Relaxed point defects in Sr2TiHfO6 (Pc)

Each is one defect in a periodic cell, named by the atoms that it adds and removes. Nearby atoms may have rearranged, and its site needn't be the most stable one. Unless it was free, the lattice is the bulk crystal's, which may come from another functional.

One O vacancy (Hf8O47Sr16Ti8, charge +2), loosely relaxed in r2SCAN:
79
Lattice="8.0015 -5.6623 5.6663 8.0015 5.6623 5.6663 -0.0201 0 11.333" pbc="T T T"
O 1.924 -1.329 2.748
Sr 1.956 1.38 2.858
O 4.084 0.281 3.93
O 3.91 -2.535 4.508
Sr 6.008 -1.338 5.575
O 1.92 1.333 5.595
Hf 3.981 1.419 5.635
O 6.063 1.499 5.609
Ti 8.001 1.395 5.743
Sr 6.073 4.148 5.663
O 6.119 -3.958 5.779
O 4.018 -0.286 6.76
O 7.953 -0.017 7.037
O 8.05 2.837 6.973
O 7.939 -5.486 7.111
O 3.939 2.533 7.347
O 6.114 -1.592 8.275
O 9.873 -1.463 8.266
O 6.073 4.153 8.45
Sr 6.045 -4.277 8.509
Hf 3.996 -1.416 8.468
O 1.912 -1.268 8.515
Sr 6.067 1.489 8.505
Sr 9.938 1.469 8.529
Ti 8 4.251 8.596
Ti 7.98 -1.308 8.659
O 4.056 0.311 9.593
O 12.06 0.298 9.594
O 8.037 -2.881 9.692
O 8.071 2.801 9.822
O 7.922 -0.051 9.939
O 7.937 5.586 9.929
O 3.995 -2.512 10.19
O 11.899 -2.515 10.192
O 6.062 -4.157 11.298
O 9.922 1.296 11.264
Hf 3.976 1.432 11.323
Hf 12.005 1.433 11.326
O 6.073 1.518 11.286
Sr 6.074 4.222 11.332
Ti 7.991 -4.277 11.4
Sr 6.071 -1.451 11.404
Sr 9.918 -1.415 11.419
Ti 7.994 1.404 11.415
Sr 9.922 4.253 11.358
O 4.019 -0.3 12.406
O 12.107 -0.288 12.419
O 8.055 -2.798 12.637
O 7.932 0.075 12.74
O 8.072 2.891 12.677
O 7.944 -5.591 12.755
O 11.813 2.541 13.027
O 4.032 2.509 13.051
Sr 6.038 -4.268 14.073
Sr 9.921 -4.263 14.121
O 6.05 -1.526 14.106
Hf 3.967 -1.416 14.127
Hf 12.005 -1.414 14.134
O 9.928 -1.341 14.099
Ti 7.995 4.132 14.149
Sr 6.079 1.406 14.165
Sr 9.88 1.362 14.187
O 6.058 4.19 14.151
Ti 7.98 -1.436 14.251
O 12.021 0.294 15.255
O 7.932 -0.051 15.543
O 8.045 2.809 15.475
O 8.05 -2.829 15.57
O 11.963 -2.52 15.856
Ti 7.956 -4.423 16.881
Sr 9.962 -1.349 16.934
O 9.921 1.349 16.921
Hf 11.993 1.418 16.961
Sr 9.914 4.175 17.015
O 9.867 -4.137 17.089
O 12.064 -0.289 18.09
O 11.92 2.527 18.679
Hf 11.969 -1.427 19.795
O 15.895 -0.043 21.295

One Sr vacancy (Hf8O48Sr15Ti8, charge -2), loosely relaxed in r2SCAN:
79
Lattice="8.0015 -5.6623 5.6663 8.0015 5.6623 5.6663 -0.0201 0 11.333" pbc="T T T"
O 4.263 0.214 4.002
O 3.865 -2.528 4.522
O 6.074 -4.208 5.42
O 6.07 1.635 5.545
Sr 6.056 -1.429 5.584
Hf 3.951 1.42 5.596
Ti 7.974 1.412 5.746
Sr 6.105 4.231 5.666
Ti 8.012 -4.247 5.795
O 1.926 1.207 5.791
O 4.218 -0.251 6.794
O 7.851 -2.759 6.954
O 7.821 0.072 7.047
O 8.061 2.869 6.958
O 3.953 2.526 7.351
O 1.93 -1.367 8.214
O 9.935 -1.291 8.227
O 9.922 4.249 8.402
Sr 6.18 -4.23 8.548
Hf 3.996 -1.408 8.47
Sr 6.046 1.367 8.458
Sr 9.873 1.415 8.474
O 6.058 4.09 8.517
Ti 8.041 -1.494 8.586
Ti 8.01 4.269 8.585
O 6.067 -1.46 8.689
O 3.91 0.303 9.593
O 11.908 0.293 9.582
O 8.113 2.794 9.817
O 8.126 -2.821 9.867
O 0.105 -0.061 9.897
O 8.128 -0.054 9.888
O 7.893 5.555 9.958
O 3.756 -2.535 10.172
O 11.865 -2.503 10.206
O 6.049 1.409 11.056
O 6.057 -4.048 11.198
Sr 6.109 -1.429 11.334
Hf 3.943 1.42 11.342
Hf 12.006 1.415 11.301
Sr 6.036 4.164 11.324
Sr 9.834 4.244 11.321
Ti 8.009 -4.266 11.38
Sr 9.891 -1.379 11.375
Ti 7.954 1.403 11.367
O 9.934 1.387 11.463
O 4.088 -0.31 12.4
O 12.114 -0.303 12.407
O 8.065 -2.8 12.64
O 7.865 2.861 12.624
O 15.825 0.024 12.706
O 7.839 0.053 12.705
O 4.315 2.622 12.923
O 12.131 2.528 13.024
O 9.926 -1.255 14.031
O 6.048 -1.593 14.134
Hf 3.941 -1.375 14.131
Hf 11.993 -1.418 14.131
Sr 9.873 -4.255 14.166
Ti 7.966 -1.45 14.212
Sr 6.151 1.446 14.205
Sr 9.931 1.43 14.176
Ti 7.981 4.26 14.238
O 6.058 4.241 14.364
O 12.075 0.308 15.243
O 8.114 -2.831 15.476
O 7.909 -0.054 15.543
O 8.163 2.806 15.454
O 11.839 -2.519 15.851
O 9.902 -4.259 16.999
Sr 9.81 -1.417 17.003
O 9.921 1.224 17.012
Hf 11.983 1.418 16.974
Sr 9.858 4.316 17.075
O 12.189 -0.253 18.126
O 15.805 0.071 18.413
O 11.95 2.535 18.685
Hf 11.94 -1.46 19.798
Sr 14.025 1.376 19.807

One Hf vacancy (Hf7O48Sr16Ti8, charge -4), loosely relaxed in r2SCAN:
79
Lattice="8.0015 -5.6623 5.6663 8.0015 5.6623 5.6663 -0.0201 0 11.333" pbc="T T T"
O 1.915 -1.17 2.671
Sr 1.959 1.388 2.747
O 4.075 0.305 3.923
O 3.655 -2.54 4.55
O 6.024 -3.909 5.543
Sr 6.167 -1.395 5.637
O 1.912 1.249 5.573
Hf 4.002 1.413 5.634
O 6.075 1.59 5.628
Sr 6.168 4.155 5.642
Ti 7.984 -4.258 5.731
Ti 8.022 1.39 5.771
O 4.127 -0.34 6.688
O 8.095 -2.805 7.043
O 8.153 2.827 7.008
O 7.836 0.034 7.054
O 3.859 2.52 7.334
O 6.044 -1.671 8.445
Hf 3.966 -1.424 8.428
O 1.901 -1.13 8.355
Sr 6.11 -4.222 8.483
O 9.932 -1.152 8.465
O 6.077 4.015 8.474
Ti 8.003 -1.434 8.56
Sr 9.897 1.401 8.577
Ti 8.006 4.244 8.565
Sr 5.963 1.457 8.693
Sr 2.178 1.462 8.897
O 12.175 0.375 9.54
O 4.16 0.127 9.571
O 8.158 -2.816 9.833
O 7.839 -0.03 9.838
O 8.229 2.876 9.851
O 3.729 -2.595 10.136
O 11.881 -2.487 10.247
O 6.037 -3.957 11.22
Sr 5.909 -1.239 11.157
O 9.949 1.069 11.239
O 6.228 1.646 11.217
O 1.754 1.235 11.344
Hf 11.993 1.412 11.295
Sr 5.953 4.077 11.251
Ti 7.971 -4.238 11.427
Sr 9.85 -1.459 11.382
Sr 2.085 -1.196 11.39
Ti 8.006 1.382 11.426
Sr 9.826 4.328 11.387
O 12.258 -0.31 12.354
O 4.205 -0.371 12.551
O 8.081 -2.869 12.71
O 7.78 -0.036 12.686
O 15.745 0.031 12.692
O 8.209 2.789 12.734
O 11.806 2.453 13.034
Sr 5.739 1.352 13.717
O 9.922 -1.155 13.969
Sr 6.143 -4.226 14.13
Hf 11.991 -1.393 14.114
Hf 3.978 -1.447 14.16
O 6.071 3.974 14.163
O 6.043 -1.675 14.311
Ti 7.991 -1.387 14.259
Sr 9.864 1.405 14.281
Ti 8 4.209 14.253
O 12.15 0.315 15.231
O 8.208 -2.763 15.534
O 7.868 0.027 15.496
O 15.862 -0.019 15.498
O 8.232 2.92 15.578
O 11.841 -2.492 15.704
O 9.926 1.105 16.966
Hf 11.983 1.403 16.976
Sr 10.113 -1.7 17.158
O 12.212 -0.282 18.098
O 15.759 -0.011 18.285
O 11.741 -2.99 18.741
O 11.829 2.499 18.694
Hf 12.009 -1.407 19.845
O 15.805 0.011 21.165

One Hf vacancy (Hf7O48Sr16Ti8, charge -3, atomic moments summing to 0.9 μB), loosely relaxed in r2SCAN:
79
Lattice="8.0015 -5.6623 5.6663 8.0015 5.6623 5.6663 -0.0201 0 11.333" pbc="T T T"
O 1.919 -1.17 2.669
Hf 3.982 -1.438 2.844
O 4.063 0.312 3.914
O 3.678 -2.538 4.533
O 6.019 -3.918 5.541
Sr 6.173 -1.387 5.637
O 1.913 1.261 5.576
Hf 4.002 1.414 5.634
O 6.073 1.575 5.631
Sr 6.179 4.147 5.636
Ti 7.981 -4.267 5.732
Ti 8.021 1.39 5.766
O 4.119 -0.334 6.697
O 8.077 -2.81 7.044
O 7.849 0.026 7.05
O 8.148 2.824 7.011
O 3.872 2.513 7.346
Sr 9.934 -4.265 8.426
Hf 3.961 -1.428 8.426
O 1.904 -1.133 8.374
Sr 6.118 -4.22 8.492
O 6.036 -1.649 8.459
O 9.938 -1.182 8.464
O 6.073 4.017 8.482
Ti 8.001 -1.437 8.555
Sr 9.889 1.389 8.56
Ti 8.005 4.244 8.565
Sr 5.999 1.446 8.675
Sr 2.13 1.457 8.863
O 12.172 0.362 9.539
O 4.159 0.144 9.584
O 8.143 -2.816 9.838
O 7.858 -0.031 9.835
O 8.232 2.877 9.851
O 3.745 -2.591 10.135
O 11.886 -2.487 10.243
O 6.035 -3.975 11.221
Sr 5.95 -1.257 11.159
O 9.957 1.085 11.23
O 6.227 1.64 11.22
O 1.753 1.24 11.33
Hf 11.993 1.412 11.293
Sr 5.98 4.091 11.27
Ti 7.971 -4.24 11.43
Sr 9.835 -1.459 11.377
Sr 2.042 -1.219 11.38
Ti 8.009 1.39 11.42
Sr 9.819 4.332 11.396
O 12.248 -0.303 12.371
O 4.198 -0.352 12.529
O 8.071 -2.867 12.711
O 7.806 -0.035 12.683
O 15.745 0.027 12.696
O 8.212 2.79 12.736
O 11.806 2.465 13.032
O 3.75 2.643 13.065
Sr 5.79 1.357 13.749
O 9.932 -1.182 13.993
Sr 6.15 -4.214 14.127
Hf 12 -1.399 14.093
Ti 7.99 -1.384 14.249
O 6.065 3.974 14.158
O 6.028 -1.638 14.285
Sr 9.854 1.403 14.282
Ti 7.997 4.208 14.251
O 12.142 0.292 15.241
O 8.177 -2.757 15.533
O 7.877 0.03 15.489
O 15.869 -0.019 15.499
O 8.223 2.921 15.583
O 11.853 -2.498 15.727
O 9.927 1.122 16.964
Hf 11.982 1.4 16.979
Sr 10.082 -1.685 17.168
O 12.198 -0.283 18.101
O 15.771 -0.014 18.291
O 11.84 2.527 18.683
Hf 12.011 -1.409 19.839
O 15.798 0.008 21.166

One Ti vacancy (Hf8O48Sr16Ti7, charge -4), loosely relaxed in r2SCAN:
79
Lattice="8.0015 -5.6623 5.6663 8.0015 5.6623 5.6663 -0.0201 0 11.333" pbc="T T T"
O 1.947 -1.218 2.665
O 4.075 0.301 3.924
O 3.649 -2.581 4.459
Sr 6.175 4.345 5.548
O 5.916 -3.945 5.62
Sr 6.262 -1.556 5.645
O 1.926 1.224 5.636
Hf 3.988 1.419 5.635
O 6.062 1.669 5.608
Ti 8.003 1.407 5.707
O 4.253 -0.299 6.741
O 7.831 0.027 7.015
O 8.129 2.762 7.051
O 8.131 -2.676 7.207
O 7.746 5.462 7.17
O 3.801 2.519 7.367
Sr 6.147 -4.238 8.198
Sr 9.76 -4.313 8.27
O 1.948 -1.169 8.352
Sr 6.12 1.4 8.434
Ti 8.017 -1.472 8.549
Hf 3.989 -1.408 8.464
O 9.956 -1.117 8.507
Sr 9.924 1.451 8.549
Ti 7.976 4.272 8.502
O 6.037 -1.639 8.572
O 6.03 3.921 8.635
O 4.174 0.298 9.588
O 12.202 0.3 9.571
O 8.185 -2.787 9.925
O 7.798 0.054 9.887
O 8.237 2.798 9.921
O 3.737 -2.516 10.186
O 11.892 -2.498 10.206
O 6.055 -4.045 11.219
Sr 6.125 -1.467 11.264
O 9.912 1.075 11.327
Hf 3.988 1.413 11.32
Ti 7.992 1.409 11.307
Hf 11.991 1.418 11.3
O 6.069 1.745 11.295
Sr 6.101 4.264 11.268
Ti 7.988 -4.25 11.39
Sr 9.895 -1.448 11.386
O 2.065 1.108 11.364
Sr 9.855 4.301 11.363
O 12.247 -0.306 12.432
O 4.328 -0.254 12.48
O 8.07 -2.841 12.693
O 7.738 0.001 12.679
O 8.185 2.8 12.696
O 3.796 2.547 13.036
O 11.806 2.539 13.023
O 9.941 -1.099 13.979
Hf 3.984 -1.417 14.138
Hf 11.99 -1.422 14.135
Sr 6.062 1.394 14.082
O 6.039 3.974 14.092
Ti 8.003 -1.364 14.2
Sr 9.881 1.425 14.196
Ti 7.992 4.212 14.165
O 6.029 -1.62 14.291
Sr 6.265 -4.172 14.397
Sr 9.818 -4.254 14.456
O 12.155 0.312 15.225
O 8.226 -2.645 15.444
O 7.87 5.529 15.393
O 15.903 -0.029 15.546
O 7.858 0.066 15.5
O 8.169 2.839 15.532
O 11.729 -2.531 15.839
O 9.923 1.17 16.948
Hf 11.998 1.418 16.959
Sr 9.737 4.378 17.012
Sr 9.818 -1.517 17.089
O 12.105 -0.316 18.055
O 15.819 -0.001 18.313
O 11.898 2.542 18.662
Hf 11.988 -1.404 19.801

One Ti vacancy (Hf8O48Sr16Ti7, charge -3, atomic moments summing to 0.9 μB), loosely relaxed in r2SCAN:
79
Lattice="8.0015 -5.6623 5.6663 8.0015 5.6623 5.6663 -0.0201 0 11.333" pbc="T T T"
O 1.946 -1.249 2.673
O 4.054 0.305 3.918
O 3.704 -2.577 4.477
Sr 6.175 4.327 5.542
O 5.937 -3.953 5.625
Sr 6.256 -1.528 5.646
O 1.927 1.235 5.641
Hf 3.991 1.417 5.634
O 6.062 1.647 5.593
Ti 8.001 1.405 5.707
O 4.247 -0.297 6.746
O 7.835 0.025 7.015
O 8.109 2.765 7.052
O 8.133 -2.688 7.208
O 7.753 5.476 7.167
O 3.811 2.523 7.361
Sr 9.769 -4.315 8.327
Sr 6.151 -4.238 8.252
O 1.948 -1.181 8.348
Sr 6.117 1.392 8.415
Ti 8.018 -1.476 8.543
Hf 3.99 -1.41 8.465
O 9.955 -1.117 8.518
Sr 9.921 1.45 8.53
Ti 7.966 4.269 8.497
O 6.037 -1.628 8.576
O 6.031 3.923 8.647
O 4.15 0.305 9.592
O 12.216 0.295 9.583
O 8.178 -2.786 9.93
O 7.796 0.06 9.899
O 8.231 2.796 9.927
O 3.74 -2.521 10.185
O 11.896 -2.506 10.2
O 6.056 -4.056 11.214
Sr 6.117 -1.471 11.265
O 9.931 1.091 11.303
Hf 4.008 1.432 11.311
Ti 7.996 1.408 11.307
Hf 11.983 1.404 11.307
O 6.049 1.733 11.313
Sr 6.106 4.282 11.274
Ti 7.988 -4.251 11.388
Sr 9.899 -1.464 11.374
O 2.047 1.108 11.366
Sr 9.861 4.3 11.36
O 12.256 -0.301 12.435
O 4.272 -0.254 12.463
O 8.064 -2.84 12.698
O 7.741 0.011 12.672
O 8.179 2.794 12.688
O 3.782 2.549 13.025
O 11.824 2.532 13.02
O 9.94 -1.104 13.964
Hf 3.982 -1.419 14.14
Hf 11.991 -1.422 14.134
Sr 6.065 1.401 14.1
O 6.04 3.98 14.084
Ti 8.013 -1.365 14.194
Sr 9.881 1.434 14.215
Ti 7.992 4.218 14.167
Sr 6.249 -4.171 14.349
O 6.031 -1.589 14.275
Sr 9.819 -4.254 14.393
O 12.145 0.305 15.233
O 8.22 -2.65 15.449
O 7.871 5.544 15.389
O 15.914 -0.03 15.543
O 7.879 0.063 15.5
O 8.163 2.843 15.532
O 11.706 -2.539 15.836
O 9.925 1.192 16.963
Hf 11.997 1.418 16.963
Sr 9.739 4.338 17.012
Sr 9.814 -1.487 17.1
O 12.102 -0.313 18.06
O 15.826 0 18.313
O 11.925 2.536 18.672
Hf 11.987 -1.404 19.801

One interstitial O atom (Hf8O49Sr16Ti8, charge -2), loosely relaxed in r2SCAN:
81
Lattice="8.0015 -5.6623 5.6663 8.0015 5.6623 5.6663 -0.0201 0 11.333" pbc="T T T"
O 1.951 -1.282 2.707
Sr 1.817 1.276 2.984
O 4.113 0.262 3.964
O 3.86 -2.541 4.494
O 6.078 -4.158 5.446
Hf 3.998 1.427 5.639
O 6.076 1.646 5.566
Sr 6.116 4.275 5.626
Ti 8.051 -4.262 5.72
Sr 6.098 -1.494 5.668
O 1.934 1.201 5.656
Ti 8.02 1.433 5.765
O 4.213 -0.248 6.787
O 7.964 -2.791 6.965
O 8.095 2.887 6.973
O 7.81 0.088 7.065
O 3.893 2.561 7.331
O 1.944 -1.29 8.303
O 9.889 -1.046 8.391
Sr 6.134 -4.166 8.494
Hf 4.002 -1.363 8.503
Sr 6.026 1.382 8.492
Sr 9.953 1.424 8.542
O 6.066 4.062 8.508
O 6.071 -1.488 8.622
Ti 8.07 -1.386 8.579
Ti 7.999 4.221 8.559
O 11.979 0.233 9.589
O 3.996 0.304 9.659
O 8.196 -2.839 9.816
O 8.177 2.835 9.823
O 8.024 -0.06 9.943
O 7.928 5.611 9.87
O 11.798 -2.616 10.064
O 3.814 -2.527 10.176
O 6.122 1.42 10.968
O 6.081 -4.021 11.191
O 1.876 1.195 11.186
Sr 1.919 -1.33 11.344
Sr 6.076 -1.325 11.297
Sr 9.948 -1.336 11.294
Hf 12.014 1.387 11.267
Sr 6.151 4.223 11.263
Ti 7.994 -4.211 11.432
O 9.95 1.327 11.39
Ti 7.941 1.406 11.39
Sr 9.896 4.227 11.393
Hf 3.983 1.62 11.515
O 12.162 -0.296 12.413
O 4.108 -0.192 12.482
O 8.109 -2.77 12.632
O 8.001 2.881 12.643
O 7.85 0.074 12.747
O 15.868 0.062 12.729
O 5.133 2.724 12.821
O 12.051 2.562 12.992
O 9.939 -1.203 14.034
Hf 4.005 -1.401 14.133
Hf 11.994 -1.392 14.137
Sr 9.949 1.46 14.139
O 6.07 -1.553 14.171
Ti 8.012 -1.431 14.225
Ti 7.955 4.245 14.24
Sr 9.928 -4.282 14.251
Sr 6.236 1.345 14.312
O 6.095 4.324 14.426
O 12.096 0.34 15.222
O 8.146 -2.834 15.466
O 8.169 2.796 15.478
O 7.936 -0.068 15.593
O 8.035 5.609 15.56
O 11.842 -2.504 15.83
Sr 9.803 -1.373 17.024
O 9.939 1.251 17.019
Hf 12.004 1.424 16.961
O 12.223 -0.247 18.089
O 15.829 0.08 18.39
O 10.837 -2.936 18.515
O 11.955 2.554 18.669
Hf 11.982 -1.608 19.614
Sr 14.017 1.316 19.834

One interstitial O atom (Hf8O49Sr16Ti8, charge -1, atomic moments summing to 0.9 μB), loosely relaxed in r2SCAN:
81
Lattice="8.0015 -5.6623 5.6663 8.0015 5.6623 5.6663 -0.0201 0 11.333" pbc="T T T"
O 1.95 -1.286 2.716
Sr 1.824 1.282 2.986
O 4.09 0.293 3.932
O 3.872 -2.526 4.509
O 6.085 -4.142 5.48
Hf 3.998 1.425 5.637
O 6.077 1.622 5.561
Sr 6.127 4.266 5.642
Ti 8.053 -4.263 5.723
Sr 6.12 -1.484 5.672
O 1.931 1.211 5.659
Ti 8.021 1.424 5.761
O 4.2 -0.263 6.772
O 8.037 -2.793 6.973
O 8.082 2.882 6.978
O 7.831 0.082 7.064
O 3.905 2.551 7.333
O 1.935 -1.314 8.296
O 9.907 -1.073 8.391
Sr 6.134 -4.184 8.494
Hf 4.002 -1.385 8.484
Sr 6.05 1.388 8.475
Sr 9.935 1.437 8.536
O 6.069 4.089 8.501
O 6.077 -1.498 8.594
Ti 8.062 -1.393 8.582
Ti 8 4.22 8.561
O 3.994 0.311 9.618
O 11.98 0.271 9.587
O 8.193 -2.834 9.82
O 8.16 2.836 9.826
O 8.027 -0.052 9.934
O 7.933 5.616 9.875
O 11.799 -2.586 10.091
O 3.824 -2.517 10.179
O 6.1 1.423 10.985
O 6.081 -4.035 11.184
O 1.896 1.204 11.188
Sr 6.095 -1.365 11.298
Sr 9.924 -1.341 11.325
Hf 12.012 1.41 11.288
Sr 6.119 4.232 11.252
Ti 7.989 -4.227 11.428
Sr 1.903 -1.356 11.352
Ti 7.943 1.405 11.391
O 9.941 1.354 11.404
Hf 3.988 1.513 11.382
Sr 9.876 4.226 11.384
O 12.148 -0.296 12.4
O 4.111 -0.223 12.454
O 8.086 -2.778 12.642
O 7.924 2.878 12.649
O 7.851 0.073 12.739
O 15.89 0.064 12.729
O 4.977 2.697 12.843
O 12.048 2.547 13.01
O 9.937 -1.215 14.03
Hf 4.004 -1.402 14.135
Hf 11.995 -1.396 14.125
Sr 9.907 -4.283 14.213
O 6.072 -1.529 14.188
Ti 8.015 -1.436 14.229
Sr 9.936 1.454 14.154
Ti 7.957 4.245 14.241
Sr 6.234 1.328 14.318
O 12.082 0.331 15.231
O 8.144 -2.834 15.471
O 8.152 2.804 15.48
O 7.957 -0.06 15.592
O 8.031 5.612 15.56
O 11.857 -2.505 15.826
Sr 9.848 -1.361 17.012
O 9.94 1.271 17.021
Hf 12.007 1.434 16.966
O 12.21 -0.249 18.088
O 15.834 0.078 18.394
O 11.003 -2.946 18.52
O 11.968 2.55 18.679
Hf 11.983 -1.481 19.714
Sr 14.047 1.357 19.844
O 14.078 -1.34 20.076

One interstitial Sr atom (Hf8O48Sr17Ti8, charge +2), loosely relaxed in r2SCAN:
81
Lattice="8.0015 -5.6623 5.6663 8.0015 5.6623 5.6663 -0.0201 0 11.333" pbc="T T T"
Sr 2.021 0.499 1.895
O 0.315 0.058 3.935
O 3.654 0.267 3.913
O 3.98 -2.554 4.526
O 6.062 1.224 5.435
Sr 1.917 -1.345 5.586
Sr 6.071 4.192 5.636
O 6.08 -4.146 5.661
Sr 6.114 -1.451 5.68
Hf 4.053 1.369 5.69
Ti 7.995 1.36 5.701
O 3.98 -0.34 6.735
O 7.93 5.46 6.794
O 7.978 -0.05 7.02
O 7.818 2.719 6.986
O 8.279 -3.106 7.095
O 4.195 2.533 7.33
O 9.975 3.928 8.196
O 6.087 -1.557 8.291
Sr 6.186 -4.251 8.483
Hf 4.006 -1.452 8.454
O 1.936 -1.36 8.515
Sr 9.949 1.405 8.488
Sr 6.131 1.485 8.507
Ti 7.978 4.182 8.515
Ti 7.925 -1.252 8.605
O 9.909 -1.157 8.587
Sr 9.94 -3.397 9.331
O 4.218 0.274 9.558
O 12.164 0.287 9.573
O 7.79 0.081 9.856
O 8.021 2.871 9.856
O 7.898 -2.637 10.026
O 12.024 -2.566 10.154
O 4.014 -2.538 10.181
O 1.948 1.196 10.981
O 9.931 1.297 11.196
Hf 4.045 1.429 11.208
Hf 11.998 1.4 11.316
Sr 6.123 4.266 11.293
Sr 6.047 -1.412 11.364
Ti 8 1.472 11.416
O 6.064 1.597 11.408
Ti 7.926 -4.183 11.507
Sr 9.841 -1.234 11.507
O 9.918 -4.09 11.555
O 4.095 -0.288 12.431
O 12.026 -0.33 12.39
O 8.155 2.866 12.639
O 7.98 0.052 12.727
O 7.766 -2.851 12.772
O 3.629 2.52 12.992
O 11.925 2.492 13.022
O 6.036 4.073 13.945
O 9.929 -1.533 13.996
Sr 9.933 -4.279 14.149
Hf 12 -1.401 14.131
Sr 5.987 1.39 14.141
Sr 6.128 -4.255 14.22
Hf 4.054 -1.516 14.155
O 14.088 -1.334 14.227
Sr 9.87 1.423 14.166
Ti 7.974 4.214 14.165
Ti 8.005 -1.402 14.288
O 6.066 -1.278 14.31
O 11.9 0.311 15.207
O 7.977 2.781 15.467
O 8.002 -2.834 15.558
O 8.177 -0.063 15.569
O 11.994 -2.518 15.837
O 14.093 1.243 16.775
Sr 9.807 4.017 16.759
Hf 12.009 1.388 16.933
Ti 7.947 -4.282 16.962
O 9.935 1.484 17.04
Sr 9.908 -1.519 17.087
O 11.987 -0.325 18.044
O 15.972 -0.007 18.312
O 12.263 2.515 18.642
Hf 12.028 -1.369 19.763
O 15.827 -0.057 21.084

One interstitial Hf atom (Hf9O48Sr16Ti8, charge +4), loosely relaxed in r2SCAN:
81
Lattice="8.0015 -5.6623 5.6663 8.0015 5.6623 5.6663 -0.0201 0 11.333" pbc="T T T"
Sr 2.057 0.727 3.507
O 4.203 0.096 4.139
O 4.145 -2.654 4.486
Sr 6.019 -1.274 5.535
O 6.096 1.554 5.567
Hf 4.062 1.432 5.746
Sr 5.985 4.218 5.652
O 1.946 1.266 5.814
Ti 7.997 1.569 5.8
O 7.933 -2.3 6.573
O 4.139 -0.245 6.906
O 7.99 3.09 6.925
O 8.411 -4.965 7.188
O 7.812 0.335 7.27
Hf 9.443 -3.139 7.385
O 4.071 2.556 7.394
O 9.906 -1.202 8.061
Sr 6.212 -4.224 8.474
Hf 3.958 -1.436 8.538
Ti 7.864 -1.135 8.519
Sr 9.942 1.426 8.517
Sr 5.919 1.432 8.608
O 9.935 4.073 8.604
O 6.053 -1.452 8.663
Ti 7.96 4.096 8.677
O 8.403 -2.943 9.223
O 11.916 0.207 9.643
O 3.874 0.276 9.708
O 7.805 2.681 9.787
O 8.02 -0.115 10.04
O 8.035 5.448 10.071
O 11.83 -2.622 10.153
O 3.901 -2.504 10.253
O 6.103 -4.164 11.09
Sr 9.883 -1.475 11.332
Hf 3.961 1.441 11.328
O 9.894 1.525 11.263
Sr 6.017 -1.414 11.381
O 14.056 1.247 11.397
Hf 11.962 1.384 11.352
Sr 6.149 4.236 11.37
Ti 7.963 -4.354 11.525
O 6.015 1.357 11.484
Ti 7.98 1.362 11.45
Sr 10.008 4.102 11.492
O 11.875 -0.329 12.426
O 7.985 -2.74 12.456
O 3.801 -0.233 12.539
O 7.99 2.904 12.666
O 8.097 0.081 12.786
O 11.957 2.551 13.033
O 3.522 2.451 13.128
O 6.067 -1.359 13.968
O 14.114 -1.19 14.016
Hf 4.047 -1.509 14.132
Hf 12.033 -1.386 14.139
O 9.89 4.288 14.073
Sr 9.91 -4.235 14.151
O 9.923 -1.572 14.151
Ti 7.985 -1.42 14.17
Sr 6.087 1.346 14.242
Sr 9.888 1.43 14.155
O 6.007 4.096 14.197
Ti 7.971 4.115 14.205
O 7.772 -3.03 15.259
O 11.819 0.282 15.29
O 7.982 -0.122 15.549
O 8.066 2.755 15.475
O 7.997 5.521 15.703
O 12.237 -2.531 15.854
Ti 7.838 -4.27 16.707
Sr 10.036 -1.059 16.657
O 9.884 -3.79 16.779
Hf 12.033 1.434 16.954
Sr 9.893 4.271 17.037
O 9.903 1.421 17.087
O 12.205 -0.279 18.106
O 15.828 0.113 18.557
O 12.034 2.494 18.684
Hf 11.957 -1.413 19.809
Sr 13.929 1.325 19.799

One interstitial Ti atom (Hf8O48Sr16Ti9, charge +4), loosely relaxed in r2SCAN:
81
Lattice="8.0015 -5.6623 5.6663 8.0015 5.6623 5.6663 -0.0201 0 11.333" pbc="T T T"
Sr 2.078 0.802 3.436
O 4.207 0.09 4.144
O 4.153 -2.667 4.483
Sr 6.017 -1.281 5.55
O 6.095 1.556 5.575
Sr 5.982 4.209 5.646
Hf 4.056 1.425 5.743
O 1.944 1.258 5.803
Ti 7.998 1.567 5.809
O 7.99 -2.292 6.541
O 4.136 -0.244 6.915
O 8.002 3.09 6.931
O 8.442 -4.868 7.188
Ti 9.382 -3.087 7.319
O 7.815 0.331 7.265
O 4.069 2.552 7.396
O 9.88 -1.232 8.014
Sr 6.226 -4.228 8.479
Hf 3.96 -1.441 8.542
Hf 11.946 -1.442 8.467
Ti 7.886 -1.15 8.519
Sr 9.943 1.427 8.515
O 6.06 -1.479 8.628
Sr 5.914 1.421 8.616
O 9.935 4.086 8.61
Ti 7.97 4.092 8.697
O 8.431 -2.944 9.124
O 11.896 0.182 9.644
O 3.866 0.273 9.73
O 7.801 2.676 9.797
O 8.01 -0.133 10.042
O 11.825 -2.632 10.15
O 8.04 5.459 10.064
O 3.914 -2.508 10.254
O 6.112 -4.167 11.094
O 9.892 1.513 11.253
Sr 9.892 -1.468 11.353
Sr 6.016 -1.411 11.388
O 14.062 1.269 11.417
Hf 3.933 1.448 11.354
Hf 11.961 1.378 11.354
Sr 6.149 4.228 11.378
Ti 7.971 -4.372 11.537
O 6 1.376 11.514
Ti 7.979 1.365 11.462
Sr 10.018 4.115 11.477
O 7.994 -2.745 12.448
O 11.886 -0.332 12.431
O 3.801 -0.234 12.546
O 8.007 2.903 12.669
O 8.098 0.08 12.79
O 11.931 2.554 13.027
O 6.068 -1.363 13.965
O 14.124 -1.193 14.011
O 9.928 -1.568 14.148
Hf 4.044 -1.507 14.14
Hf 12.041 -1.39 14.146
O 9.888 4.293 14.089
Sr 9.916 -4.234 14.155
Ti 7.985 -1.43 14.179
Sr 9.891 1.422 14.167
O 5.991 4.065 14.176
Ti 7.971 4.111 14.211
Sr 6.11 1.33 14.257
O 7.775 -3.035 15.253
O 11.835 0.28 15.291
O 8.063 2.75 15.475
O 7.977 -0.129 15.553
O 7.987 5.514 15.722
O 12.229 -2.534 15.863
Ti 7.856 -4.265 16.72
Sr 10.048 -1.074 16.674
O 9.863 -3.759 16.804
Hf 12.042 1.428 16.957
Sr 9.905 4.254 17.029
O 9.908 1.423 17.078
O 12.198 -0.287 18.111
O 15.827 0.107 18.572
O 12.03 2.493 18.687
O 11.387 -3.22 18.8
Sr 13.916 1.316 19.812
